Relaxed point defects in ZnBe3Se4 (Pmn21)

Each is one defect in a periodic cell, named by the atoms that it adds and removes. Nearby atoms may have rearranged, and its site needn't be the most stable one. Unless it was free, the lattice is the bulk crystal's, which may come from another functional.

As in place of one Se atom (AsBe24Se31Zn8, charge -1), loosely relaxed in r2SCAN:
64
Lattice="7.4614 6.4499 -6.1439 7.4614 -6.4499 -6.1439 -7.4614 6.4499 -6.1439" pbc="T T T"
Se 5.704 4.227 -16.202
Se 9.213 4.233 -16.205
Be 7.458 5.38 -15.387
Se 1.96 2.206 -13.141
Se 5.486 2.204 -13.136
Se 9.436 2.2 -13.134
Se 7.458 5.207 -13.114
Se 1.967 8.652 -13.133
Se 3.735 5.414 -12.932
Be 3.716 1.135 -12.302
Zn 7.46 1.064 -12.292
Be 11.206 1.13 -12.302
Be 1.873 4.272 -12.308
Be 5.598 4.279 -12.302
Be 9.318 4.276 -12.305
Be 3.732 7.577 -12.299
Be 1.851 10.732 -12.307
Zn -0.003 1.059 -12.154
Se 5.697 -2.198 -10.057
Se 9.221 -2.196 -10.055
Se 3.733 1.237 -10.056
Se 11.182 1.242 -10.056
Se -1.774 4.245 -10.064
Se 5.703 4.244 -10.055
Se 9.22 4.247 -10.058
Se 1.766 4.252 -10.061
Se 3.734 7.673 -10.052
Se 7.459 1.04 -9.852
As 0.001 1.035 -9.814
Se 0.002 7.483 -9.849
Be 7.458 -1.121 -9.23
Zn 3.709 -1.047 -9.234
Zn 11.209 -1.045 -9.233
Be -1.809 2.136 -9.245
Be 1.806 2.141 -9.245
Be 5.591 2.165 -9.242
Be 9.324 2.169 -9.241
Be -0.006 5.313 -9.247
Be 7.461 5.332 -9.227
Zn -3.727 5.388 -9.215
Zn 3.727 5.387 -9.219
Be -1.87 8.617 -9.243
Be 1.868 8.625 -9.242
Se 5.495 -4.239 -6.996
Se 7.462 -1.221 -6.984
Se -1.986 2.219 -6.972
Se 1.984 2.216 -6.972
Se 5.49 2.208 -6.991
Se -0.002 5.228 -6.987
Se 7.461 5.231 -6.997
Se 3.718 -1.037 -6.789
Se -3.74 5.418 -6.777
Se 3.732 5.413 -6.782
Be 5.586 -2.172 -6.166
Zn -0.002 1.057 -6.173
Be 3.729 1.127 -6.156
Be -1.876 4.282 -6.159
Be 1.87 4.279 -6.157
Be 5.607 4.287 -6.161
Zn 7.458 1.061 -6.143
Se 3.72 1.223 -3.909
Se -0.003 1.043 -3.72
Be -1.863 2.175 -3.083
Be 1.856 2.176 -3.084

As in place of one Se atom (AsBe24Se31Zn8, charge +1), relaxed in r2SCAN:
64
Lattice="7.4614 6.4499 -6.1439 7.4614 -6.4499 -6.1439 -7.4614 6.4499 -6.1439" pbc="T T T"
Se 5.666 4.246 -16.201
Se 9.248 4.257 -16.199
Be 7.453 5.243 -15.355
Zn 3.719 5.422 -15.345
Se 1.963 2.177 -13.159
Se 5.477 2.21 -13.121
Se 9.446 2.213 -13.127
Se 7.455 5.201 -13.109
Se 1.977 8.657 -13.126
Se 3.696 5.399 -12.901
Be 1.788 4.261 -12.364
Zn 0.009 1.03 -12.287
Be 3.724 1.134 -12.293
Zn 7.462 1.12 -12.26
Be 11.196 1.138 -12.294
Be 5.567 4.281 -12.313
Be 9.341 4.278 -12.317
Be 3.728 7.562 -12.32
Be 1.865 10.719 -12.3
As 1.366 4.103 -10.161
Se 5.695 -2.207 -10.071
Se 9.23 -2.205 -10.063
Se -1.25 4.13 -10.144
Se 5.634 4.243 -10.056
Se 9.214 4.232 -10.065
Se 3.715 7.699 -10.071
Se 3.7 1.248 -10.045
Se 11.228 1.279 -10.048
Se 0.001 0.898 -9.85
Se 7.458 1.068 -9.848
Se 0.002 7.593 -9.846
Be 7.459 -1.104 -9.292
Zn 3.745 -1.042 -9.19
Be -1.763 2.092 -9.216
Be 1.774 2.109 -9.215
Be 5.574 2.166 -9.22
Be 9.334 2.167 -9.215
Be 7.431 5.339 -9.214
Be -1.876 8.658 -9.213
Be 1.877 8.67 -9.224
Zn 3.794 5.514 -9.14
Be 0.118 5.589 -9.043
Se 7.463 -1.18 -7.074
Se 5.505 -4.264 -6.995
Se -1.962 2.2 -6.992
Se 1.968 2.186 -6.978
Se 5.485 2.202 -6.984
Se 7.456 5.202 -6.984
Se 0.007 5.273 -6.902
Se -3.717 5.404 -6.771
Se 3.713 5.409 -6.761
Se 3.769 -1.063 -6.735
Be 5.685 -2.182 -6.239
Be 3.736 1.108 -6.172
Be -1.857 4.268 -6.165
Be 1.862 4.258 -6.152
Be 5.589 4.266 -6.159
Zn 0.002 1.04 -6.146
Zn 7.463 1.066 -6.148
Se 3.749 1.235 -3.925
Se -0.006 1.029 -3.715
Be -1.851 2.173 -3.092
Be 1.851 2.166 -3.096
Zn 3.534 -0.927 -2.989

As in place of one Se atom (AsBe24Se31Zn8, charge +3), relaxed in r2SCAN:
64
Lattice="7.4614 6.4499 -6.1439 7.4614 -6.4499 -6.1439 -7.4614 6.4499 -6.1439" pbc="T T T"
Se 5.67 4.262 -16.218
Se 9.254 4.254 -16.223
Be 7.464 4.848 -15.24
Se 2 2.202 -13.192
Se 5.487 2.202 -13.133
Se 9.435 2.203 -13.131
Se 7.456 5.23 -13.127
Se 1.958 8.662 -13.144
Se 3.719 5.4 -12.912
Be 1.857 4.245 -12.373
Zn 7.462 1.047 -12.297
Be 3.727 1.102 -12.315
Be 11.2 1.104 -12.313
Be 5.575 4.259 -12.3
Be 9.342 4.264 -12.302
Be 3.689 7.536 -12.286
Be 1.858 10.731 -12.332
Se 5.691 -2.218 -10.066
Se 9.224 -2.213 -10.066
Se 3.738 1.211 -10.063
Se 11.197 1.216 -10.063
Se 1.682 4.187 -10.104
Se 5.704 4.223 -10.065
Se 9.207 4.226 -10.069
Se -1.745 4.251 -10.092
Se 3.69 7.641 -10.061
As 0.033 1.623 -9.987
Se 7.463 1.006 -9.874
Se -0.001 7.505 -9.868
Zn 3.76 -1.056 -9.189
Be 7.453 -1.135 -9.232
Zn 11.156 -1.05 -9.186
Be 5.627 2.174 -9.222
Be 9.295 2.177 -9.224
Be -0.014 5.379 -9.198
Zn 3.784 5.396 -9.186
Be 7.454 5.357 -9.214
Be -1.87 8.6 -9.221
Be 1.862 8.596 -9.22
Be 2.039 2.219 -9.089
Be -2.017 2.261 -9.131
Se 5.461 -4.244 -7.045
Se 7.457 -1.233 -7
Se -2.013 2.206 -6.958
Se 5.506 2.211 -6.998
Se -0.005 5.215 -6.984
Se 7.457 5.269 -6.971
Se 2.017 2.207 -6.93
Se 3.734 -1.051 -6.774
Se -3.729 5.401 -6.782
Se 3.724 5.401 -6.788
Zn 7.463 -5.337 -6.176
Be 5.598 -2.198 -6.216
Zn 7.466 1.035 -6.157
Zn -0.004 1.081 -6.163
Be 5.603 4.279 -6.185
Be 3.782 1.083 -6.137
Be -1.868 4.276 -6.147
Be 1.867 4.285 -6.145
Se 3.76 1.205 -3.916
Se -0.004 1.026 -3.739
Be -1.87 2.158 -3.126
Be 1.855 2.162 -3.125
Zn 3.658 -1.04 -3.04

As in place of one Se atom (AsBe24Se31Zn8, atomic moments summing to 0.6 μB), relaxed in r2SCAN:
64
Lattice="7.4614 6.4499 -6.1439 7.4614 -6.4499 -6.1439 -7.4614 6.4499 -6.1439" pbc="T T T"
Se 5.693 4.248 -16.205
Se 9.223 4.258 -16.205
Be 7.455 5.317 -15.369
Zn 3.731 5.401 -15.357
Se 1.974 2.187 -13.153
Se 5.487 2.211 -13.126
Se 9.436 2.21 -13.129
Se 7.459 5.221 -13.116
Se 1.973 8.656 -13.128
Se 3.73 5.415 -12.93
Zn 0.007 1.062 -12.283
Be 3.73 1.12 -12.303
Zn 7.462 1.076 -12.283
Be 11.193 1.128 -12.297
Be 1.86 4.263 -12.31
Be 5.582 4.285 -12.303
Be 9.331 4.28 -12.306
Zn 0.001 7.51 -12.286
Be 3.733 7.571 -12.302
Be 1.868 10.728 -12.308
Se 5.702 -2.209 -10.058
Se 3.736 1.212 -10.053
Se -1.671 4.247 -10.059
As 1.71 4.171 -10.108
Se 5.65 4.253 -10.05
Se 9.213 4.25 -10.056
Se 3.728 7.697 -10.056
Se 9.223 -2.205 -10.05
Se 11.195 1.242 -10.049
Se 7.463 1.049 -9.851
Se -0.009 1.01 -9.848
Se -0.001 7.53 -9.846
Zn 3.734 -1.06 -9.211
Be 7.457 -1.116 -9.237
Be -1.843 2.167 -9.229
Be 1.851 2.162 -9.225
Be 5.589 2.171 -9.232
Be 9.324 2.178 -9.227
Be 7.437 5.343 -9.215
Zn -3.708 5.381 -9.218
Be 0.066 5.42 -9.163
Zn 3.636 5.43 -9.197
Be -1.87 8.637 -9.227
Be 1.867 8.647 -9.234
Se 5.495 -4.244 -6.982
Se 7.462 -1.214 -7
Se -1.969 2.209 -6.985
Se 1.974 2.193 -6.972
Se 5.488 2.205 -6.985
Se 7.458 5.225 -6.978
Se 0.007 5.241 -6.95
Se 3.738 -1.045 -6.771
Se -3.724 5.406 -6.785
Se 3.724 5.416 -6.767
Be 5.615 -2.168 -6.171
Be 3.733 1.117 -6.154
Be -1.864 4.28 -6.158
Be 5.59 4.278 -6.164
Zn 0.001 1.059 -6.143
Be 1.872 4.268 -6.148
Se 3.741 1.211 -3.909
Se -0.002 1.036 -3.708
Be -1.857 2.173 -3.082
Be 1.867 2.159 -3.092

As in place of one Se atom (AsBe24Se31Zn8, charge +2, atomic moments summing to 2 μB), relaxed in r2SCAN:
64
Lattice="7.4614 6.4499 -6.1439 7.4614 -6.4499 -6.1439 -7.4614 6.4499 -6.1439" pbc="T T T"
Se 5.688 4.253 -16.218
Se 9.236 4.254 -16.218
Be 7.462 5.252 -15.378
Se 1.987 2.22 -13.118
Se 5.497 2.222 -13.139
Se 9.427 2.221 -13.139
Se 7.462 5.243 -13.143
Se 1.971 8.669 -13.141
Se 3.727 5.423 -12.933
Be 3.75 1.128 -12.302
Zn 7.462 1.072 -12.289
Be 11.174 1.127 -12.302
Be 1.864 4.303 -12.314
Be 5.581 4.295 -12.312
Be 9.342 4.294 -12.312
Be 3.721 7.569 -12.3
Be 1.885 10.735 -12.312
Se 5.704 -2.198 -10.066
Se 9.219 -2.198 -10.067
Se 3.754 1.227 -10.066
Se 11.169 1.228 -10.065
Se -1.753 4.269 -10.074
Se 1.754 4.269 -10.075
Se 5.703 4.258 -10.071
Se 9.22 4.258 -10.071
Se 3.727 7.686 -10.06
Se 7.462 1.046 -9.863
Se 0 7.506 -9.862
As 0 1.075 -9.769
Zn 3.741 -1.056 -9.215
Be 7.461 -1.114 -9.228
Zn 11.182 -1.055 -9.215
Be -1.949 2.221 -9.233
Be 1.951 2.222 -9.235
Be 5.616 2.191 -9.23
Be 9.306 2.191 -9.23
Be 0 5.35 -9.212
Be 7.461 5.35 -9.231
Zn 3.74 5.406 -9.215
Be -1.862 8.615 -9.229
Be 1.861 8.615 -9.228
Se 5.476 -4.231 -6.974
Se 7.462 -1.214 -6.991
Se -1.976 2.215 -7
Se 1.976 2.214 -7.001
Se 5.49 2.219 -6.998
Se 0 5.243 -6.984
Se 7.462 5.217 -6.971
Se 3.735 -1.029 -6.789
Se -3.722 5.422 -6.794
Se 3.723 5.421 -6.794
Zn 7.463 -5.386 -6.27
Be 5.598 -2.147 -6.169
Be 3.741 1.117 -6.158
Be -1.858 4.301 -6.161
Be 1.858 4.301 -6.162
Be 5.577 4.285 -6.169
Zn 0 1.072 -6.136
Zn 7.461 1.063 -6.15
Se 3.734 1.236 -3.917
Se 0 1.049 -3.711
Zn 3.721 -1.044 -3.071
Be -1.858 2.178 -3.096
Be 1.858 2.178 -3.096
